Relaxed structures: I-42m Cu2CdSnTe4(001) on P-3m1 Mg3Sb2(10-11)

3 cells of Cu2CdSnTe4(001) on 3 of Mg3Sb2(10-11), with [1-10] along [2-1-1-3]; the film is strained by +1.3% and −4.2% in the plane and +2.1% along its normal. The learned potential PET-MAD placed the film on the substrate, for up to three pairs of terminations. DFT then relaxed up to 6 Å on each side of the interface, with the rest of the substrate held and the rest of the film rigid, and the same atoms of each slab alone.

The interface (12 Cd, 24 Cu, 63 Mg, 42 Sb, 12 Sn and 48 Te atoms), relaxed in r2SCAN+rVV10:
201
Lattice="2.2795 8.2143 0 -13.6772 0 0 0 0 60.48" pbc="T T F"
Mg -9.121 1.534 6.522
Mg -4.562 1.534 6.522
Mg -0.003 1.534 6.522
Sb -11.401 3.074 6.891
Sb -6.842 3.074 6.891
Sb -2.283 3.074 6.891
Sb -11.401 7.112 7.533
Sb -6.842 7.112 7.533
Sb -2.283 7.112 7.533
Mg -9.119 5.121 7.576
Mg -4.56 5.121 7.576
Mg -0.001 5.121 7.576
Mg -11.402 0.375 8.371
Mg -6.842 0.375 8.371
Mg -2.283 0.375 8.371
Mg -11.396 3.335 9.723
Mg -6.837 3.335 9.723
Mg -2.277 3.335 9.723
Sb -9.12 4.881 10.449
Sb -4.561 4.881 10.449
Sb -0.001 4.881 10.449
Mg -11.394 6.996 10.656
Mg -6.835 6.996 10.656
Mg -2.276 6.996 10.656
Sb -11.398 0.794 11.155
Sb -6.839 0.794 11.155
Sb -2.28 0.794 11.155
Mg -9.118 2.308 11.825
Mg -4.559 2.308 11.825
Mg 0 2.308 11.825
Mg -9.118 5.255 13.212
Mg -4.559 5.255 13.212
Mg 0 5.255 13.212
Sb -11.398 6.769 13.883
Sb -6.839 6.769 13.883
Sb -2.28 6.769 13.883
Mg -11.398 0.623 14.25
Mg -6.839 0.623 14.25
Mg -2.28 0.623 14.25
Sb -9.118 2.692 14.617
Sb -4.559 2.692 14.617
Sb 0 2.692 14.617
Mg -11.398 4.206 15.288
Mg -6.839 4.206 15.288
Mg -2.28 4.206 15.288
Mg -11.398 7.153 16.674
Mg -6.839 7.153 16.674
Mg -2.28 7.153 16.674
Sb -11.398 0.453 17.345
Sb -6.839 0.453 17.345
Sb -2.28 0.453 17.345
Mg -9.118 2.521 17.712
Mg -4.559 2.521 17.712
Mg 0 2.521 17.712
Sb -11.398 4.589 18.079
Sb -6.839 4.589 18.079
Sb -2.28 4.589 18.079
Mg -9.118 6.104 18.75
Mg -4.559 6.104 18.75
Mg 0 6.104 18.75
Mg -11.398 0.836 20.136
Mg -6.839 0.836 20.136
Mg -2.28 0.836 20.136
Sb -9.118 2.35 20.807
Sb -4.559 2.35 20.807
Sb 0 2.35 20.807
Mg -11.398 4.419 21.174
Mg -6.839 4.419 21.174
Mg -2.28 4.419 21.174
Sb -9.118 6.487 21.541
Sb -4.559 6.487 21.541
Sb 0 6.487 21.541
Mg -11.398 8.002 22.212
Mg -6.839 8.002 22.212
Mg -2.28 8.002 22.212
Mg -9.118 2.734 23.599
Mg -4.559 2.734 23.599
Mg 0 2.734 23.599
Sb -2.27 4.274 24.22
Sb -6.868 4.234 24.311
Sb -11.414 4.252 24.331
Mg -0.001 6.328 24.546
Mg -9.132 6.313 24.746
Mg -4.58 6.228 24.768
Sb -9.108 0.147 24.979
Sb -0.001 0.136 24.996
Sb -4.515 0.155 24.953
Mg -6.815 1.657 25.621
Mg -2.263 1.736 25.6
Mg -11.386 1.675 25.676
Mg -2.217 4.684 27.028
Mg -6.877 4.646 27.115
Mg -11.461 4.707 27.118
Sb -4.566 6.102 27.818
Mg -2.291 8.17 27.846
Mg -6.837 8.103 27.923
Mg -0.057 0.024 27.971
Sb -9.181 6.132 27.989
Sb -0.033 6.21 28.064
Sb -2.232 2.07 28.348
Sb -6.856 1.926 28.406
Sb -11.346 2.011 28.439
Mg -4.516 3.523 29.004
Mg 0.021 3.479 29.187
Mg -9.161 3.574 29.203
Cu -9.197 7.997 29.916
Cu -0.716 5.77 30.522
Cu -6.116 2.361 30.823
Te 0.081 0.382 31.403
Te -3.028 6.264 31.432
Te -7.073 7.431 31.36
Te -12.381 4.528 31.579
Te -3.805 1.891 31.661
Te -8.237 3.311 31.819
Sn 0.592 2.436 33.268
Cd -3.494 4.182 33.288
Sn -7.713 5.566 33.333
Cd 1.698 6.721 33.341
Cd -9.002 1.091 33.375
Sn -2.445 8.136 33.403
Te -1.439 3.279 35.044
Te -6.833 0.569 35.109
Te -11.023 1.945 35.101
Te -5.658 4.719 35.053
Te -9.845 6.051 35.082
Te -0.349 7.428 35.113
Cu -2.046 1.259 36.5
Cu -6.227 2.623 36.469
Cu -10.404 3.997 36.5
Cu -0.908 5.361 36.469
Cu -5.085 6.736 36.5
Cu -9.266 8.099 36.469
Te 0.051 0.56 37.812
Te -4.145 1.95 37.81
Te -8.308 3.298 37.812
Te 1.174 4.688 37.81
Te -2.989 6.037 37.812
Te -7.184 7.426 37.81
Sn -8.882 1.253 39.618
Cd 0.612 2.625 39.634
Sn -3.563 3.991 39.618
Cd -7.747 5.363 39.634
Sn 1.756 6.729 39.618
Cd -2.428 8.101 39.634
Te -6.811 0.588 41.381
Te -10.958 1.925 41.375
Te -1.492 3.326 41.381
Te -5.639 4.663 41.375
Te -9.85 6.065 41.381
Te -0.32 7.401 41.375
Cu -2.048 1.254 42.773
Cu -6.225 2.628 42.803
Cu -10.406 3.992 42.773
Cu -0.906 5.366 42.803
Cu -5.087 6.73 42.773
Cu -9.264 8.104 42.803
Te 0.034 0.581 44.114
Te -4.128 1.929 44.116
Te -8.324 3.319 44.114
Te 1.19 4.668 44.116
Te -3.005 6.057 44.114
Te -7.168 7.406 44.116
Cd -8.886 1.256 45.938
Sn 0.616 2.622 45.922
Cd -3.568 3.994 45.938
Sn -7.742 5.36 45.922
Cd 1.751 6.732 45.938
Sn -2.424 8.099 45.922
Te -6.779 0.556 47.678
Te -10.99 1.957 47.685
Te -1.46 3.294 47.678
Te -5.671 4.695 47.685
Te -9.818 6.032 47.678
Te -0.352 7.434 47.685
Cu -2.046 1.259 49.107
Cu -6.227 2.623 49.076
Cu -10.404 3.997 49.107
Cu -0.908 5.361 49.076
Cu -5.085 6.736 49.107
Cu -9.266 8.099 49.076
Te 0.046 0.584 50.411
Te -4.142 1.928 50.407
Te -8.313 3.322 50.411
Te 1.177 4.666 50.407
Te -2.994 6.06 50.411
Te -7.181 7.404 50.407
Sn -8.875 1.249 52.182
Sn -3.556 3.987 52.182
Sn 1.763 6.726 52.182
Cd 0.62 2.621 52.302
Cd -7.739 5.359 52.302
Cd -2.42 8.097 52.302
Cu -2.034 1.275 53.937
Cu -10.392 4.013 53.937
Cu -5.073 6.751 53.937
Te -6.778 0.873 53.976
Te -10.962 1.677 53.977
Te -1.459 3.611 53.976
Te -5.643 4.415 53.977
Te -9.817 6.349 53.976
Te -0.324 7.153 53.977

The strained slab of I-42m Cu2CdSnTe4(001) alone (12 Cd, 24 Cu, 12 Sn and 48 Te atoms), relaxed in r2SCAN+rVV10:
96
Lattice="2.2795 8.2143 0 -13.6772 0 0 0 0 35.84" pbc="T T F"
Te -0.16 0.699 6.685
Te -3.956 1.851 6.685
Cu -6.238 2.643 6.737
Te -8.519 3.436 6.684
Te -12.315 4.59 6.685
Cu -0.919 5.382 6.738
Te -3.2 6.175 6.685
Te -6.996 7.327 6.686
Cu -9.277 8.118 6.739
Cd -8.898 1.275 8.468
Sn 0.603 2.644 8.527
Cd -3.58 4.013 8.467
Sn -7.756 5.381 8.527
Cd 1.739 6.751 8.468
Sn -2.437 8.12 8.527
Te -6.805 0.593 10.26
Te -10.985 1.968 10.263
Te -1.486 3.331 10.26
Te -5.666 4.706 10.263
Te -9.845 6.069 10.26
Te -0.347 7.444 10.263
Cu -6.237 2.648 11.646
Cu -0.918 5.386 11.646
Cu -9.276 8.124 11.646
Cu -2.056 1.284 11.677
Cu -10.414 4.022 11.677
Cu -5.095 6.76 11.677
Te 0.041 0.585 12.99
Te -4.155 1.974 12.988
Te -8.317 3.323 12.99
Te 1.164 4.713 12.988
Te -2.998 6.061 12.99
Te -7.194 7.451 12.988
Sn -8.892 1.278 14.796
Cd 0.602 2.65 14.812
Sn -3.573 4.016 14.796
Cd -7.756 5.388 14.812
Sn 1.746 6.754 14.796
Cd -2.438 8.126 14.812
Te -6.82 0.613 16.559
Te -10.967 1.949 16.552
Te -1.502 3.351 16.559
Te -5.649 4.687 16.552
Te -9.86 6.089 16.559
Te -0.33 7.425 16.552
Cu -2.058 1.279 17.95
Cu -6.235 2.653 17.981
Cu -10.416 4.017 17.95
Cu -0.916 5.391 17.981
Cu -5.097 6.755 17.95
Cu -9.274 8.129 17.981
Te 0.024 0.606 19.291
Te -4.138 1.954 19.293
Te -8.334 3.344 19.291
Te 1.181 4.692 19.293
Te -3.015 6.082 19.291
Te -7.178 7.43 19.293
Cd -8.896 1.28 21.115
Sn 0.606 2.647 21.099
Cd -3.577 4.019 21.115
Sn -7.752 5.385 21.099
Cd 1.742 6.757 21.115
Sn -2.433 8.123 21.099
Te -6.788 0.58 22.856
Te -10.999 1.982 22.862
Te -1.47 3.318 22.856
Te -5.681 4.72 22.862
Te -9.828 6.056 22.856
Te -0.362 7.458 22.862
Cu -2.056 1.284 24.284
Cu -6.237 2.648 24.254
Cu -10.414 4.022 24.284
Cu -0.918 5.386 24.254
Cu -5.095 6.76 24.284
Cu -9.276 8.124 24.254
Te 0.036 0.608 25.589
Te -4.152 1.952 25.584
Te -8.322 3.346 25.589
Te 1.167 4.691 25.584
Te -3.003 6.084 25.589
Te -7.191 7.429 25.584
Sn -8.885 1.274 27.36
Sn -3.566 4.012 27.36
Sn 1.753 6.75 27.36
Cd 0.61 2.645 27.48
Cd -7.749 5.383 27.48
Cd -2.43 8.121 27.48
Cu -2.043 1.3 29.114
Cu -10.402 4.038 29.114
Cu -5.083 6.776 29.114
Te -6.787 0.897 29.154
Te -10.972 1.702 29.155
Te -1.469 3.635 29.154
Te -5.653 4.44 29.155
Te -9.827 6.373 29.154
Te -0.334 7.178 29.155
